Relaxed crystal structures

TiFe (Pm-3m), relaxed in r2SCAN:
{"group": "Pm-3m", "cell": {"a": 2.937}, "sites": [["Ti", "1a", 0, 0, 0], ["Fe", "1b", 0.5, 0.5, 0.5]]}

SrCd (Pm-3m), relaxed in r2SCAN:
{"group": "Pm-3m", "cell": {"a": 4.039}, "sites": [["Sr", "1a", 0, 0, 0], ["Cd", "1b", 0.5, 0.5, 0.5]]}

PrMg (Pm-3m), relaxed in r2SCAN:
{"group": "Pm-3m", "cell": {"a": 3.921}, "sites": [["Pr", "1a", 0, 0, 0], ["Mg", "1b", 0.5, 0.5, 0.5]]}

TiCo (Pm-3m), relaxed in r2SCAN:
{"group": "Pm-3m", "cell": {"a": 2.988}, "sites": [["Ti", "1a", 0, 0, 0], ["Co", "1b", 0.5, 0.5, 0.5]]}
